Relaxed surfaces of Sc3MgN (Pm-3m)

Miller indices refer to the conventional cell with roughly a = 4.5 Å. A slab's termination, or an adsorbate's site, needn't be the most stable one. Unless it was free, the lattice is the bulk crystal's, which may come from another functional.

A (221) slab (7 Mg, 7 N and 21 Sc atoms), relaxed in r2SCAN with the first 12 atoms held:
35
Lattice="6.3809 0 0 3.1905 9.5714 0 0 0 25.428" pbc="T T F"
Mg 3.19 7.444 11.21
Sc 6.381 7.444 11.21
N 3.19 0 11.962
Sc 1.595 4.786 11.962
Sc 4.786 4.786 11.962
Sc 3.19 2.127 12.714
Mg 6.381 2.127 12.714
N 3.19 4.254 13.466
Sc 4.786 9.04 13.466
Sc 7.976 9.04 13.466
Sc 3.19 6.381 14.218
Mg 6.381 6.381 14.218
Sc 1.482 1.73 7.597
Sc 4.899 1.73 7.597
Mg 6.381 8.57 8.094
Sc 3.19 8.679 8.103
Sc 4.855 5.757 8.94
Sc 7.906 5.757 8.94
N 6.381 1.108 9.051
Mg 3.19 3.211 9.703
Sc 6.381 3.153 9.87
N 6.381 5.327 10.446
Sc 1.593 0.516 10.473
Sc 4.788 0.516 10.473
Sc 1.615 3.669 14.908
Sc 4.766 3.669 14.908
N 3.19 8.48 14.921
Sc 6.381 1.116 15.808
Mg 3.19 1.044 15.851
N 6.381 3.167 16.095
Sc 4.788 7.832 16.472
Sc 7.974 7.832 16.472
Mg 3.19 5.183 17.178
N 6.381 6.915 17.184
Sc 6.381 4.944 17.268

A (221) slab (7 Mg, 7 N and 21 Sc atoms), relaxed in r2SCAN with the first 15 atoms held:
35
Lattice="6.3809 0 0 3.1905 9.5714 0 0 0 24.676" pbc="T T F"
Sc 1.595 0.532 10.458
Sc 4.786 0.532 10.458
N 6.381 5.317 10.458
Mg 3.19 7.444 11.21
Sc 6.381 7.444 11.21
N 3.19 0 11.962
Sc 1.595 4.786 11.962
Sc 4.786 4.786 11.962
Sc 3.19 2.127 12.714
Mg 6.381 2.127 12.714
N 3.19 4.254 13.466
Sc 4.786 9.04 13.466
Sc 7.976 9.04 13.466
Sc 3.19 6.381 14.218
Mg 6.381 6.381 14.218
Sc 1.491 1.822 7.618
Sc 4.89 1.822 7.618
N 3.19 6.604 8.078
Sc 3.19 8.57 8.106
Mg 6.381 8.704 8.073
Sc 4.792 5.761 8.844
Sc 7.97 5.761 8.844
N 6.381 1.173 9.012
Mg 3.19 3.194 9.741
Sc 6.381 3.196 9.87
Sc 1.62 3.689 14.922
Sc 4.761 3.689 14.922
N 3.19 8.474 14.978
Sc 6.381 1.121 15.829
Mg 3.19 1.007 15.857
N 6.381 3.22 16.18
Sc 4.725 7.883 16.439
Sc 8.037 7.883 16.439
Sc 6.381 4.878 17.276
Mg 3.19 5.286 17.272

A (111) slab (12 Mg, 12 N and 36 Sc atoms), relaxed in r2SCAN:
60
Lattice="6.3809 0 0 0 11.0521 0 0 0 30.53" pbc="T T F"
N 0 11.045 8.081
Sc 1.577 0.951 8.727
Sc 4.804 0.951 8.727
Mg 0 3.733 8.672
Sc 0 9.202 8.744
Mg 3.19 9.157 8.677
Sc 3.19 3.676 8.846
Sc 1.548 6.444 8.799
Sc 4.833 6.444 8.799
N 3.19 1.914 10.102
N 0 7.309 10.116
Sc 3.19 0.012 11.312
Mg 3.19 5.532 11.337
Mg 0 11.048 11.34
Sc 1.591 2.756 11.368
Sc 4.79 2.756 11.368
Sc 0 5.508 11.382
Sc 1.587 8.275 11.36
Sc 4.794 8.275 11.36
N 3.19 9.217 12.639
N 0 3.676 12.675
Sc 1.601 10.136 13.941
Sc 4.78 10.136 13.941
Sc 0 1.844 13.97
Mg 3.19 1.84 13.957
Sc 1.599 4.612 13.967
Sc 4.782 4.612 13.967
Mg 0 7.37 13.968
Sc 3.19 7.378 13.967
N 3.19 5.533 15.269
N 0 11.045 15.261
Sc 1.591 0.914 16.563
Sc 4.79 0.914 16.563
Mg 0 3.686 16.573
Sc 3.19 3.682 16.56
Sc 1.59 6.442 16.589
Sc 4.791 6.442 16.589
Sc 0 9.2 16.563
Mg 3.19 9.208 16.562
N 3.19 1.85 17.855
N 0 7.361 17.891
Sc 3.19 0.018 19.148
Sc 1.599 2.77 19.162
Sc 4.782 2.77 19.162
Sc 0 5.514 19.218
Mg 3.19 5.53 19.19
Sc 1.604 8.303 19.17
Sc 4.777 8.303 19.17
Mg 0 11.046 19.193
N 0 3.612 20.428
N 3.19 9.269 20.414
Sc 0 1.851 21.684
Sc 1.643 10.135 21.731
Sc 4.738 10.135 21.731
Sc 1.613 4.575 21.803
Sc 4.768 4.575 21.803
Sc 3.19 7.376 21.786
Mg 3.19 1.793 21.858
Mg 0 7.421 21.853
N 3.19 5.533 22.449

A (311) slab (16 Mg, 16 N and 48 Sc atoms), relaxed in r2SCAN:
80
Lattice="11.0521 0 0 -3.684 12.2185 0 0 0 25.7833" pbc="T T F"
N 5.113 11.541 7.989
Sc 7.27 0.535 8.137
Sc 4.52 9.684 8.135
Mg 1.907 0.571 8.18
Sc 6.278 3.5 8.183
Mg -0.032 6.66 8.189
Sc 5.326 6.659 8.179
Sc 0.943 3.608 8.275
Sc -0.829 9.756 8.259
N 5.515 1.737 8.94
N 3.71 7.71 8.923
Mg 9.167 2.803 9.382
Mg 7.374 8.847 9.353
Sc 6.457 11.949 9.397
Sc 3.668 2.766 9.513
Sc 2.732 5.835 9.497
Sc 1.864 8.852 9.489
Sc 0.928 11.981 9.507
Sc 8.278 5.824 9.557
N 1.841 3.888 10.162
N 0.038 10.009 10.158
Sc -0.02 5 10.844
Mg 5.539 5.003 10.824
Sc -0.919 8.044 10.831
Sc -1.832 11.113 10.845
Mg 3.689 11.109 10.836
Sc 0.917 1.94 10.858
Sc 6.461 1.933 10.885
Sc 4.612 8.069 10.871
N 0.008 0.001 11.539
N 9.172 6.099 11.544
Mg 3.673 1.109 12.219
Sc 9.223 1.098 12.209
Sc 2.775 4.173 12.213
Sc 8.285 4.165 12.235
Mg 1.831 7.216 12.204
Sc 7.371 7.223 12.225
Sc 0.93 10.274 12.205
Sc 6.46 10.291 12.197
N 7.373 2.201 12.899
N 5.521 8.351 12.884
Sc 4.609 6.388 13.548
Sc 0.912 0.278 13.578
Sc 6.434 0.261 13.586
Mg 0.011 3.336 13.579
Sc 5.523 3.329 13.559
Sc -0.933 6.379 13.571
Mg -1.831 9.443 13.564
Sc 3.671 9.454 13.575
N 3.722 4.454 14.24
N 1.834 10.551 14.244
Sc 8.282 2.483 14.912
Sc 1.862 5.552 14.939
Sc 0.925 8.613 14.925
Sc 6.433 8.619 14.898
Sc -0.01 11.658 14.938
Mg 5.521 11.662 14.947
Sc 2.761 2.508 14.952
Mg 7.355 5.549 14.959
N 1.804 0.544 15.626
N 0.001 6.665 15.621
Sc 4.617 4.729 16.226
Sc -0.022 1.7 16.295
Sc -0.89 4.717 16.286
Sc -1.826 7.786 16.27
Sc -2.77 10.789 16.276
Mg 5.52 1.705 16.43
Mg 3.728 7.749 16.402
Sc 2.753 10.822 16.386
N 7.38 8.815 16.844
N 9.184 2.842 16.861
Sc 2.671 0.796 17.524
Sc 0.899 6.945 17.509
Sc 8.374 0.869 17.648
Mg 1.874 3.892 17.594
Sc 7.568 3.893 17.605
Sc 6.616 7.052 17.601
Mg -0.065 9.981 17.604
Sc 5.624 10.017 17.646
N 4.097 11.23 17.795

A (311) slab (8 Mg, 8 N and 24 Sc atoms), relaxed in r2SCAN with the first 15 atoms held:
40
Lattice="6.3809 0 0 3.1905 10.5816 0 0 0 26.4636" pbc="T T F"
Sc 3.19 1.924 11.531
Mg 6.381 1.924 11.531
Sc 4.786 7.215 11.531
Sc 7.976 7.215 11.531
N 6.381 5.772 12.211
Sc 1.595 4.329 12.892
Sc 4.786 4.329 12.892
Sc 3.19 9.62 12.892
Mg 6.381 9.62 12.892
N 3.19 2.886 13.572
Sc 1.595 1.443 14.252
Sc 4.786 1.443 14.252
Mg 3.19 6.734 14.252
Sc 6.381 6.734 14.252
N 0 0 14.932
Sc 3.19 0.074 7.593
Mg 6.381 0.084 7.55
Sc 1.686 2.389 8.76
Sc 4.695 2.389 8.76
Mg 6.381 7.729 8.867
Sc 3.19 7.759 8.947
N 3.19 0.953 9.539
Mg 3.19 4.83 10.11
Sc 4.795 10.104 10.179
Sc 7.967 10.104 10.179
Sc 6.381 4.86 10.26
N 3.19 8.644 10.851
Sc 3.19 3.937 15.596
Mg 6.381 3.892 15.615
Sc 4.806 9.158 15.616
Sc 7.956 9.158 15.616
N 6.381 7.674 16.178
Sc 6.381 0.981 17.044
Sc 4.773 6.395 16.975
Sc 7.989 6.395 16.975
Mg 3.19 1.079 17.053
N 3.19 4.994 17.512
Sc 1.604 3.571 18.28
Sc 4.777 3.571 18.28
N 6.381 2.444 18.386

A (221) slab (14 Mg, 14 N and 42 Sc atoms), relaxed in r2SCAN with the first 26 atoms held:
70
Lattice="6.3809 0 0 0 19.1428 0 0 0 25.428" pbc="T T F"
N 0 1.063 11.21
Sc 1.595 5.849 11.21
Sc 4.786 5.849 11.21
N 3.19 10.635 11.21
Sc 1.595 15.421 11.21
Sc 4.786 15.421 11.21
Sc 0 3.19 11.962
Mg 3.19 3.19 11.962
Mg 0 12.762 11.962
Sc 3.19 12.762 11.962
Sc 1.595 0.532 12.714
Sc 4.786 0.532 12.714
N 0 5.317 12.714
Sc 1.595 10.103 12.714
Sc 4.786 10.103 12.714
N 3.19 14.889 12.714
Sc 0 7.444 13.466
Mg 3.19 7.444 13.466
Mg 0 17.016 13.466
Sc 3.19 17.016 13.466
N 3.19 0 14.218
Sc 1.595 4.786 14.218
Sc 4.786 4.786 14.218
N 0 9.571 14.218
Sc 1.595 14.357 14.218
Sc 4.786 14.357 14.218
Mg 0 0.076 7.377
Sc 3.19 0.501 7.366
Sc 1.549 16.669 8.269
Sc 4.832 16.669 8.269
Sc 1.712 7.081 8.354
Sc 4.669 7.081 8.354
N 3.19 2.139 8.49
Sc 3.19 4.258 8.807
Mg 0 4.388 8.803
N 0 11.883 8.84
Sc 0 13.84 8.927
Mg 3.19 13.945 8.859
Sc 1.608 11.044 9.593
Sc 4.772 11.044 9.593
Sc 1.573 1.651 9.742
Sc 4.808 1.651 9.742
N 0 16.06 9.714
N 3.19 6.435 9.755
Mg 3.19 18.122 10.436
Mg 0 8.487 10.478
Sc 0 18.099 10.534
Sc 3.19 8.488 10.626
Sc 0 11.718 14.802
Sc 3.19 2.108 14.894
Mg 3.19 11.72 14.95
Mg 0 2.085 14.992
N 3.19 4.146 15.714
N 0 13.771 15.673
Sc 1.617 18.555 15.686
Sc 4.764 18.555 15.686
Sc 1.582 9.162 15.835
Sc 4.799 9.162 15.835
Sc 3.19 6.367 16.501
Mg 0 6.261 16.569
N 3.19 8.324 16.588
Mg 3.19 15.818 16.625
Sc 0 15.948 16.621
N 0 18.067 16.938
Sc 1.478 13.125 17.074
Sc 4.903 13.125 17.074
Sc 1.642 3.538 17.159
Sc 4.739 3.538 17.159
Sc 0 0.562 18.062
Mg 3.19 0.988 18.051

A (211) slab (6 Mg, 6 N and 18 Sc atoms), relaxed in r2SCAN with the first 13 atoms held:
30
Lattice="6.3809 0 0 0 7.815 0 0 0 25.9521" pbc="T T F"
Mg 0 2.605 11.134
Sc 3.19 2.605 11.134
N 0 6.513 11.134
Sc 1.595 5.21 12.055
Sc 4.786 5.21 12.055
Sc 0 0 12.976
Mg 3.19 0 12.976
N 3.19 3.908 12.976
Sc 1.595 2.605 13.897
Sc 4.786 2.605 13.897
N 0 1.303 14.818
Mg 0 5.21 14.818
Sc 3.19 5.21 14.818
Mg 0 0.104 7.512
Sc 3.19 0.041 7.596
Sc 1.689 2.564 8.317
Sc 4.692 2.564 8.317
Mg 3.19 5.196 9.235
N 3.19 1.291 9.34
Sc 0 5.283 9.369
Sc 1.606 0.01 10.24
Sc 4.775 0.01 10.24
Sc 1.623 0.046 15.719
Sc 4.758 0.046 15.719
N 3.19 6.565 16.483
Sc 0 2.655 16.745
Mg 3.19 2.719 16.758
Sc 1.594 5.391 17.546
Sc 4.787 5.391 17.546
N 0 4.289 17.868

A (211) slab (6 Mg, 6 N and 18 Sc atoms), relaxed in r2SCAN:
30
Lattice="6.3809 0 0 0 7.815 0 0 0 25.9521" pbc="T T F"
Sc 5.011 7.341 7.523
Mg 6.364 2.493 8.232
Sc 3.23 2.606 8.458
N 6.296 6.414 8.646
Sc 1.665 5.294 9.068
Sc 4.873 5.05 9.431
N 3.153 3.871 10.176
Mg 3.206 7.789 10.158
Sc 0.016 7.802 10.261
Sc 1.486 2.675 11.051
Sc 4.698 2.544 11.205
Sc 3.131 5.213 12.014
N 6.351 1.318 12.075
Mg 6.339 5.204 12.092
Sc 1.615 0.053 12.948
Sc 4.805 7.762 13.004
Mg 3.149 2.611 13.86
Sc 6.322 2.602 13.938
N 3.161 6.497 13.877
Sc 1.507 5.271 14.747
Sc 4.676 5.14 14.901
Sc 3.206 0.013 15.691
Mg 0.015 0.026 15.794
N 6.343 3.944 15.776
Sc 1.682 2.765 16.521
Sc 4.856 2.521 16.884
N 3.105 1.401 17.306
Sc 0.04 5.209 17.494
Mg 3.173 5.322 17.72
Sc 1.821 0.474 18.429

A (211) slab (6 Mg, 6 N and 18 Sc atoms), relaxed in r2SCAN with the first 10 atoms held:
30
Lattice="6.3809 0 0 0 7.815 0 0 0 25.0311" pbc="T T F"
Sc 1.595 2.605 11.134
Sc 4.786 2.605 11.134
N 0 1.303 12.055
Mg 0 5.21 12.055
Sc 3.19 5.21 12.055
Sc 1.595 0 12.976
Sc 4.786 0 12.976
Sc 0 2.605 13.897
Mg 3.19 2.605 13.897
N 3.19 6.513 13.897
Sc 1.531 7.678 7.572
Sc 4.85 7.678 7.572
Mg 0 2.509 8.268
Sc 3.19 2.622 8.38
N 0 6.539 8.48
Sc 1.574 5.174 9.307
Sc 4.807 5.174 9.307
N 3.19 3.898 10.2
Mg 3.19 7.813 10.194
Sc 0 7.796 10.282
Sc 1.604 5.212 14.794
Sc 4.777 5.212 14.794
Mg 0 0.038 15.728
N 0 4 15.733
Sc 3.19 7.757 15.841
Sc 1.594 2.623 16.702
Sc 4.787 2.623 16.702
N 3.19 1.536 16.99
Sc 0 5.292 17.377
Mg 3.19 5.121 17.59

A (110) slab (5 Mg, 5 N and 15 Sc atoms), relaxed in r2SCAN with the first 10 atoms held:
25
Lattice="4.512 0 0 0 6.3809 0 0 0 29.2571" pbc="T T F"
Sc 2.256 1.595 12.236
Sc 2.256 4.786 12.236
Mg 0 0 13.831
Sc 0 3.19 13.831
N 2.256 3.19 13.831
Sc 2.256 1.595 15.426
Sc 2.256 4.786 15.426
Sc 0 0 17.021
N 2.256 0 17.021
Mg 0 3.19 17.021
Mg 0 0 7.424
Sc 0 3.19 7.465
N 2.256 3.19 7.74
Sc 2.256 1.593 9.012
Sc 2.256 4.788 9.012
Sc 0 0 10.644
N 2.256 0 10.66
Mg 0 3.19 10.664
Sc 2.256 1.594 18.606
Sc 2.256 4.786 18.606
Sc 0 3.19 20.134
N 2.256 3.19 20.201
Mg 0 0 20.326
Sc 2.256 1.691 21.724
Sc 2.256 4.69 21.724

A (111) slab (6 Mg, 6 N and 18 Sc atoms), relaxed in r2SCAN with the first 10 atoms held:
30
Lattice="6.3809 0 0 3.1905 5.526 0 0 0 29.2275" pbc="T T F"
N 3.19 1.842 12.66
Sc 1.595 0.921 13.963
Sc 4.786 0.921 13.963
Sc 3.19 3.684 13.963
Mg 6.381 3.684 13.963
N 0 0 15.265
Mg 3.19 1.842 16.568
Sc 6.381 1.842 16.568
Sc 4.786 4.605 16.568
Sc 7.976 4.605 16.568
N 0 0 8.083
Mg 3.19 1.842 8.702
Sc 6.381 1.834 8.757
Sc 4.779 4.609 8.757
Sc 7.983 4.609 8.757
N 6.381 3.684 10.149
Mg 0 0 11.369
Sc 4.792 2.767 11.355
Sc 7.97 2.767 11.355
Sc 6.381 5.518 11.355
N 6.381 3.684 17.862
Mg 0 0 19.224
Sc 3.19 0.004 19.163
Sc 1.599 2.761 19.163
Sc 4.782 2.761 19.163
N 3.19 1.842 20.41
Sc 1.664 0.961 21.755
Sc 4.717 0.961 21.755
Sc 3.19 3.605 21.755
Mg 6.381 3.684 21.851

A (210) slab (6 Mg, 6 N and 18 Sc atoms), relaxed in r2SCAN with the first 12 atoms held:
30
Lattice="4.512 0 0 0 10.0891 0 0 0 27.007" pbc="T T F"
Mg 0 2.018 11.486
Sc 2.256 7.062 11.486
Sc 2.256 0 12.495
Sc 0 5.045 12.495
N 2.256 5.045 12.495
Sc 2.256 3.027 13.503
Mg 0 8.071 13.503
Sc 0 1.009 14.512
N 2.256 1.009 14.512
Sc 2.256 6.053 14.512
Mg 0 4.036 15.521
Sc 2.256 9.08 15.521
Mg 0 9.846 7.435
Sc 0 3 8.457
Sc 2.256 8.017 8.622
N 2.256 2.912 8.699
Sc 2.256 0.98 9.372
Mg 0 6.102 9.478
Sc 2.256 4.077 10.396
Sc 0 9.072 10.475
N 2.256 9.054 10.464
Sc 2.256 2.014 16.498
Sc 0 7.055 16.519
N 2.256 7.071 16.57
Sc 2.256 5.024 17.491
Mg 0 0.007 17.687
Sc 0 3.136 18.459
N 2.256 3.069 18.461
Sc 2.256 8.015 18.45
Sc 2.256 1.335 19.514

A (320) slab (9 Mg, 9 N and 27 Sc atoms), relaxed in r2SCAN with the first 20 atoms held:
45
Lattice="4.512 0 0 0 16.2682 0 0 0 26.7883" pbc="T T F"
Sc 2.256 3.754 11.204
Sc 0 11.888 11.204
N 2.256 11.888 11.204
Sc 2.256 6.883 11.83
Mg 0 15.017 11.83
Sc 0 1.877 12.456
N 2.256 1.877 12.456
Sc 2.256 10.011 12.456
Mg 0 5.006 13.081
Sc 2.256 13.14 13.081
Sc 2.256 0 13.707
Sc 0 8.134 13.707
N 2.256 8.134 13.707
Sc 2.256 3.129 14.333
Mg 0 11.263 14.333
Sc 2.256 6.257 14.958
Sc 0 14.391 14.958
N 2.256 14.391 14.958
Mg 0 1.251 15.584
Sc 2.256 9.386 15.584
Sc 2.256 0.926 7.538
Sc 2.256 4.411 8.162
Sc 2.256 7.366 8.742
Sc 0 15.533 8.805
N 2.256 15.604 8.798
Mg 0 2.452 9.186
Sc 2.256 10.731 9.428
N 2.256 5.608 9.945
Sc 0 5.59 10.002
Sc 2.256 13.795 10.013
Mg 0 8.781 10.45
Sc 2.256 0.627 10.614
Sc 0 4.396 16.214
N 2.256 4.419 16.219
Sc 2.256 12.515 16.259
Mg 0 7.465 16.795
Sc 2.256 15.668 16.891
N 2.256 10.691 17.176
Sc 0 10.62 17.443
Sc 2.256 2.579 17.561
Sc 2.256 5.686 17.915
Mg 0 13.791 18.13
N 2.256 0.738 18.447
Sc 0 0.695 18.706
Mg 0 4.025 19.33

A (320) slab (9 Mg, 9 N and 27 Sc atoms), relaxed in r2SCAN with the first 17 atoms held:
45
Lattice="4.512 0 0 0 16.2682 0 0 0 26.1626" pbc="T T F"
Sc 2.256 0.626 11.204
Mg 0 8.76 11.204
Sc 2.256 3.754 11.83
Sc 0 11.888 11.83
N 2.256 11.888 11.83
Sc 2.256 6.883 12.456
Mg 0 15.017 12.456
Sc 0 1.877 13.081
N 2.256 1.877 13.081
Sc 2.256 10.011 13.081
Mg 0 5.006 13.707
Sc 2.256 13.14 13.707
Sc 2.256 0 14.333
Sc 0 8.134 14.333
N 2.256 8.134 14.333
Sc 2.256 3.129 14.958
Mg 0 11.263 14.958
Sc 2.256 14.349 7.612
Sc 2.256 1.104 8.114
Sc 0 9.355 8.122
N 2.256 9.282 8.311
Mg 0 12.564 8.714
Sc 2.256 4.457 8.805
N 2.256 15.639 9.316
Sc 2.256 7.552 9.392
Sc 0 15.586 9.371
Mg 0 2.52 9.828
Sc 2.256 10.691 9.869
Sc 0 5.649 10.617
N 2.256 5.612 10.555
Sc 2.256 13.781 10.626
Sc 2.256 6.293 15.626
Sc 0 14.395 15.577
N 2.256 14.448 15.585
Sc 2.256 9.413 16.278
Mg 0 1.32 16.356
N 2.256 4.366 16.711
Sc 0 4.456 16.713
Sc 2.256 12.601 16.941
Sc 2.256 15.676 17.313
Mg 0 7.547 17.524
N 2.256 10.76 17.829
Sc 2.256 2.918 18.075
Sc 0 10.716 18.096
Mg 0 14.034 18.714

A (210) slab (6 Mg, 6 N and 18 Sc atoms), relaxed in r2SCAN with the first 10 atoms held:
30
Lattice="4.512 0 0 0 10.0891 0 0 0 25.998" pbc="T T F"
Sc 2.256 0 11.486
Sc 0 5.045 11.486
N 2.256 5.045 11.486
Sc 2.256 3.027 12.495
Mg 0 8.071 12.495
Sc 0 1.009 13.503
N 2.256 1.009 13.503
Sc 2.256 6.053 13.503
Mg 0 4.036 14.512
Sc 2.256 9.08 14.512
Sc 0 2.988 7.503
Sc 2.256 8.043 7.616
N 2.256 2.89 7.678
Sc 2.256 1.031 8.52
Mg 0 6.121 8.476
Sc 2.256 4.098 9.393
N 2.256 9.069 9.442
Sc 0 9.067 9.49
Mg 0 2.012 10.497
Sc 2.256 7.068 10.521
Sc 2.256 2.016 15.49
Sc 0 7.045 15.528
N 2.256 7.081 15.528
Sc 2.256 5.093 16.625
Mg 0 0.03 16.677
N 2.256 3.029 17.422
Sc 0 3.111 17.42
Sc 2.256 8.076 17.401
Sc 2.256 1.389 18.55
Mg 0 6.252 18.583
